Relaxed point defects in Mg3P2 (P-3m1)

Each is one defect in a periodic cell, named by the atoms that it adds and removes. Nearby atoms may have rearranged, and its site needn't be the most stable one. Unless it was free, the lattice is the bulk crystal's, which may come from another functional.

One interstitial H atom (HMg30P20, charge +1), loosely relaxed in r2SCAN:
51
Lattice="0 -7.1756 6.5391 -4.1428 7.1756 6.5391 -8.2856 0 -6.5391" pbc="T T T"
Mg -8.271 -2.43 -2.389
Mg -6.196 1.173 -2.412
P -8.378 2.432 -1.658
P -8.285 -4.8 -1.551
P -6.239 -1.193 -1.572
H -7.584 1.966 -0.525
Mg -6.181 -3.589 -0.048
Mg -4.156 -0.002 -0.035
Mg -10.431 3.613 -0.011
Mg -8.347 -0.263 0.051
P -6.177 -5.999 1.498
P -4.13 -2.386 1.503
P -10.335 1.173 1.485
P -6.216 1.202 1.482
P -2.062 1.194 1.54
P -8.253 4.777 1.483
P -8.268 -2.419 1.584
Mg -8.246 -4.829 2.177
Mg -4.135 -4.768 2.297
Mg -10.356 -1.202 2.345
Mg -6.179 -1.188 2.298
Mg -2.043 -1.218 2.266
Mg -8.285 2.392 2.289
Mg -4.137 2.393 2.308
Mg -10.34 5.957 2.271
Mg -2.091 -5.961 4.207
Mg -4.126 -2.391 4.158
Mg -8.252 -2.303 4.228
Mg -2.146 1.115 4.193
Mg -10.353 1.193 4.19
Mg -6.227 1.212 4.18
Mg -8.287 4.786 4.186
Mg -4.161 4.782 4.212
P -4.187 -4.77 4.985
P -10.366 -1.196 4.984
P -6.172 -1.173 4.979
P -2.049 -1.247 4.978
P -8.291 2.395 4.964
P -4.159 2.384 4.972
P -6.229 5.99 4.989
Mg -2.081 -3.585 6.513
Mg -8.262 0.027 6.536
Mg -4.155 0.004 6.533
Mg -6.224 3.566 6.514
Mg -6.023 -3.409 6.6
P -4.123 4.758 8.042
P -4.126 -2.374 8.09
P -6.217 1.206 8.067
Mg -4.132 2.36 8.837
Mg -6.215 -1.17 8.879
Mg -4.133 -0.02 13.019

One interstitial H atom (HMg30P20, atomic moments summing to 0.3 μB), loosely relaxed in r2SCAN:
51
Lattice="0 -7.1756 6.5391 -4.1428 7.1756 6.5391 -8.2856 0 -6.5391" pbc="T T T"
Mg -8.269 -2.417 -2.37
Mg -6.234 1.175 -2.35
P -8.286 -4.8 -1.565
P -6.207 -1.228 -1.571
P -8.333 2.378 -1.579
H -7.674 2.633 -0.215
Mg -6.18 -3.609 -0.043
Mg -8.271 -0.134 0.001
Mg -4.157 -0.04 -0.024
Mg -10.414 3.608 -0.024
P -6.229 -5.978 1.524
P -8.278 -2.406 1.531
P -4.115 -2.438 1.502
P -6.183 1.114 1.518
P -2.103 1.147 1.475
P -10.341 1.192 1.486
P -8.276 4.809 1.502
Mg -8.327 -4.811 2.212
Mg -8.237 2.388 2.227
Mg -4.149 -4.811 2.31
Mg -6.177 -1.253 2.307
Mg -10.345 -1.192 2.304
Mg -2.051 -1.224 2.273
Mg -4.14 2.358 2.294
Mg -10.342 5.98 2.295
Mg -2.085 -5.987 4.214
Mg -8.291 -2.396 4.195
Mg -4.119 -2.414 4.159
Mg -10.351 1.2 4.161
Mg -6.213 1.153 4.168
Mg -2.098 1.159 4.166
Mg -8.278 4.765 4.164
Mg -4.139 4.764 4.187
P -8.277 2.368 4.941
P -4.169 -4.788 4.987
P -10.361 -1.186 4.961
P -6.19 -1.235 4.986
P -2.057 -1.226 4.96
P -4.155 2.37 4.962
P -6.21 5.957 4.969
Mg -2.082 -3.589 6.496
Mg -8.288 0.003 6.518
Mg -4.137 -0.001 6.51
Mg -6.225 3.55 6.499
Mg -6.031 -3.452 6.585
P -4.118 4.766 8.045
P -4.122 -2.4 8.072
P -6.215 1.19 8.064
Mg -4.139 2.369 8.83
Mg -6.209 -1.189 8.86
Mg -4.134 -0.025 13.028

One interstitial H atom (HMg57P38, charge -1), relaxed in r2SCAN:
96
Lattice="10.357 -3.5878 -6.5391 -2.0714 10.7633 -6.5391 2.0714 3.5878 13.0781" pbc="T T T"
H 8.321 7.173 -9.811
Mg 8.291 4.919 -8.889
Mg 6.329 8.305 -8.888
P 8.285 2.439 -8.096
P 6.176 5.957 -8.001
Mg 8.29 0.009 -6.535
Mg 6.223 3.601 -6.547
Mg 4.142 7.185 -6.542
Mg 8.286 7.167 -6.509
P 8.248 -2.362 -5.076
P 6.22 1.201 -5.002
P 4.135 4.789 -4.983
P 8.287 4.781 -4.979
P 2.03 8.404 -4.979
P 6.213 8.375 -4.979
Mg 10.359 -1.33 -4.188
Mg 6.225 -1.198 -4.211
Mg 4.152 2.396 -4.219
Mg 8.296 2.385 -4.216
Mg 2.067 6.001 -4.217
Mg 6.208 5.981 -4.213
Mg -0.131 9.648 -4.186
Mg 4.129 9.563 -4.214
Mg 8.287 9.58 -4.217
Mg 2.079 1.199 -2.326
Mg 6.219 1.18 -2.324
Mg 10.354 1.185 -2.332
Mg -0.009 4.794 -2.323
Mg 4.135 4.784 -2.322
Mg 8.281 4.783 -2.322
Mg 2.058 8.378 -2.329
Mg 6.214 8.375 -2.322
P 6.25 -1.223 -1.558
P -0.002 2.397 -1.561
P 4.152 2.392 -1.56
P 10.359 5.964 -1.559
P 8.283 9.575 -1.556
P 10.347 -1.145 -1.463
P 8.28 2.394 -1.54
P 2.067 5.979 -1.538
P 6.207 5.983 -1.534
P 0.041 9.535 -1.452
P 4.143 9.566 -1.538
Mg 4.141 -0.005 0.005
Mg 8.29 -0.005 -0.007
Mg 2.066 3.579 0.007
Mg 6.212 3.585 0.003
Mg 10.357 3.589 0
Mg 0 7.168 -0.003
Mg 4.152 7.185 0.012
Mg 8.297 7.188 0.013
Mg 2.06 10.759 -0.009
Mg 6.227 10.768 0.01
P 2.115 1.226 1.452
P 6.218 1.192 1.54
P 4.154 4.785 1.546
P 8.288 4.79 1.543
P 10.363 8.32 1.461
P 4.142 11.964 1.538
P 10.356 1.214 1.559
P 0.002 4.74 1.557
P 2.099 8.358 1.558
P 6.269 8.405 1.563
P 0.001 11.955 1.557
Mg 4.13 2.383 2.33
Mg 8.275 2.401 2.327
Mg 2.066 5.965 2.322
Mg 6.216 6.001 2.322
Mg 10.36 5.992 2.332
Mg 0.014 9.554 2.32
Mg 4.164 9.569 2.322
Mg 8.416 9.641 2.351
Mg 1.935 1.116 4.187
Mg 6.195 1.198 4.219
Mg 10.344 1.211 4.218
Mg 4.141 4.765 4.219
Mg 8.292 4.8 4.219
Mg 2.083 8.364 4.213
Mg 6.228 8.383 4.211
Mg -0.002 11.949 4.217
Mg 4.153 11.966 4.214
P 4.086 2.359 4.975
P 8.262 2.407 4.985
P 2.069 5.974 4.998
P 6.204 5.981 4.996
P 4.141 9.574 5
P 2.071 13.156 4.977
Mg 2.06 3.576 6.526
Mg 6.205 3.58 6.528
Mg 4.145 7.181 6.537
Mg 2.066 10.774 6.549
P 4.152 4.784 8.072
P 2.077 8.373 8.08
Mg 4.142 2.392 8.861
Mg 2.077 5.983 8.86
Mg 2.072 3.601 13.046
